Relaxed structures from a DFT study of Co at the coincidence interface of Rh(111) with Al-terminated α-Al2O3(0001)

They can include metastable forms and reference structures, such as a clean host or a free molecule. Learned potentials proposed many of the starting structures, and made any amorphous part.

A periodic cell (Al32CoO48Rh84, net moment 1.4 μB), relaxed in r2SCAN with the first 28 atoms held:
165
Lattice="8.0621 4.6547 0 -8.0621 4.6547 0 0 0 24.9" pbc="T T T"
O 1.308 0.843 20.363
O 2.65 3.04 20.363
O 0.077 3.103 20.363
O -2.723 3.17 20.363
O 5.339 3.17 20.363
O -3.954 5.43 20.363
O -1.381 5.367 20.363
O 4.108 5.43 20.363
O 6.681 5.367 20.363
O 1.308 5.498 20.363
O 2.65 7.694 20.363
O 0.077 7.758 20.363
Al -1.342 2.329 20.955
Al -5.374 4.656 20.955
Al 2.689 4.656 20.955
Al -1.342 6.983 20.955
Rh 0.012 1.549 23.277
Rh 2.687 1.564 23.277
Rh -4.019 3.876 23.277
Rh -1.344 3.892 23.277
Rh 1.336 3.872 23.277
Rh 4.043 3.876 23.277
Rh 6.718 3.892 23.277
Rh -2.695 6.2 23.277
Rh 0.012 6.203 23.277
Rh 2.687 6.219 23.277
Rh 5.367 6.2 23.277
Rh 1.336 8.527 23.277
Rh -1.342 0.789 0.516
Rh -5.373 3.116 0.516
Rh -2.678 3.095 0.516
Rh -0.012 3.099 0.516
Rh 2.689 3.116 0.516
Rh -6.709 5.422 0.516
Rh -4.044 5.426 0.515
Rh -1.343 5.444 0.516
Rh 1.353 5.421 0.516
Rh 4.019 5.427 0.516
Rh -2.677 7.75 0.516
Rh -0.012 7.753 0.515
Rh -4.031 2.328 2.666
Rh -1.343 2.328 2.681
Rh 1.343 2.328 2.663
Rh 4.03 2.329 2.665
Rh -8.061 4.655 2.666
Rh -5.376 4.655 2.681
Rh -2.69 4.656 2.661
Rh -0.001 4.653 2.665
Rh 2.688 4.654 2.681
Rh 5.376 4.657 2.661
Rh -1.344 6.983 2.68
Rh 1.344 6.98 2.661
Rh -1.349 3.882 4.849
Rh 4.036 3.881 4.849
Rh -2.69 6.211 4.848
Rh -0.003 6.202 4.847
Rh -1.34 8.533 4.848
Rh 1.343 8.528 4.85
Rh -2.687 1.554 4.851
Rh -0.001 1.55 4.85
Rh 2.688 1.552 4.85
Rh -4.034 3.878 4.851
Rh 1.343 3.881 4.851
Rh 2.689 6.204 4.851
Rh -2.701 3.108 7.031
Rh -0.013 3.11 7.014
Rh 2.7 3.112 7.014
Rh -6.718 5.416 7.014
Rh -4.029 5.431 7.032
Rh -1.355 5.439 7.031
Rh 1.342 5.433 7.032
Rh 4.042 5.44 7.031
Rh 6.718 5.429 7.033
Rh -0.002 7.745 7.031
Rh 2.69 7.743 7.031
Rh -2.675 7.764 7.032
Rh 1.343 2.326 9.099
Rh -1.37 2.342 9.166
Rh 4.06 2.349 9.18
Rh -5.375 4.626 9.165
Rh -2.693 4.654 9.204
Rh -0.035 4.67 9.179
Rh 2.71 4.669 9.166
Rh 5.377 4.658 9.204
Rh -1.345 6.982 9.222
Rh 1.345 6.977 9.204
Rh 0.004 9.272 9.18
Rh 4.03 6.981 9.252
Rh -0.061 1.504 11.188
Rh 1.33 3.954 11.187
Rh -5.306 6.177 11.187
Rh -1.385 3.824 11.396
Rh 6.644 3.839 11.417
Rh -6.656 3.87 11.395
Rh -4.034 3.93 11.419
Rh 4.002 3.938 11.396
Rh -2.62 6.162 11.417
Rh 2.639 6.179 11.42
Rh 5.419 6.178 11.419
Rh -0.001 6.287 11.416
Co 1.343 2.328 12.831
Al -0.01 0.032 13.369
Al -4.03 2.328 13.432
Al 0.033 4.648 13.369
Al -4.053 6.958 13.37
O -1.421 3.84 13.837
O 6.605 3.858 13.795
O -4.015 4.008 13.816
O 4.036 3.966 13.838
O -2.611 6.119 13.796
O 5.479 6.129 13.816
O 2.569 6.156 13.815
O 0.038 6.316 13.796
O 1.417 8.486 13.838
O 0.105 1.598 14.107
O 2.595 1.619 14.106
O 1.331 3.766 14.107
Al -1.343 6.982 14.769
Al -1.354 2.339 14.853
Al -5.379 4.641 14.853
Al 2.702 4.659 14.853
Al 5.379 4.65 15.044
Al -2.684 4.661 15.043
Al 1.337 6.982 15.043
Al 1.344 2.328 15.415
O -1.362 0.868 16.024
O -2.621 3.063 15.987
O -5.371 3.181 15.987
O -4.101 5.369 16.024
O 1.433 5.402 16.023
O 3.963 5.395 15.987
O -1.335 5.535 15.978
O -2.601 7.7 15.978
O -0.093 7.713 15.978
O -0.134 3.057 16.13
O 2.714 3.244 16.13
O -6.609 5.338 16.13
Al -4.03 2.328 16.921
Al -0.007 4.689 16.946
Al -3.997 6.972 16.946
Al -0.025 9.287 16.946
Al -1.345 2.337 17.445
Al -5.38 4.649 17.445
Al 2.697 4.653 17.445
Al -1.343 6.983 17.384
O 0.015 1.437 18.222
O 2.781 1.623 18.222
O -4.012 3.768 18.204
O 4.072 3.777 18.22
O 1.237 3.925 18.222
O 6.799 3.94 18.199
O -1.274 3.965 18.221
O 0.013 6.108 18.198
O -2.779 6.246 18.198
O 5.27 6.247 18.204
O 2.776 6.279 18.204
O 1.236 8.552 18.22
Al -2.687 4.658 19.249
Al 5.378 4.655 19.249
Al 1.343 6.982 19.249
Al 1.345 2.329 19.258
Al -4.03 2.328 19.498
Al 4.034 2.331 19.504
Al -8.059 4.653 19.504
Al -0.002 4.656 19.504
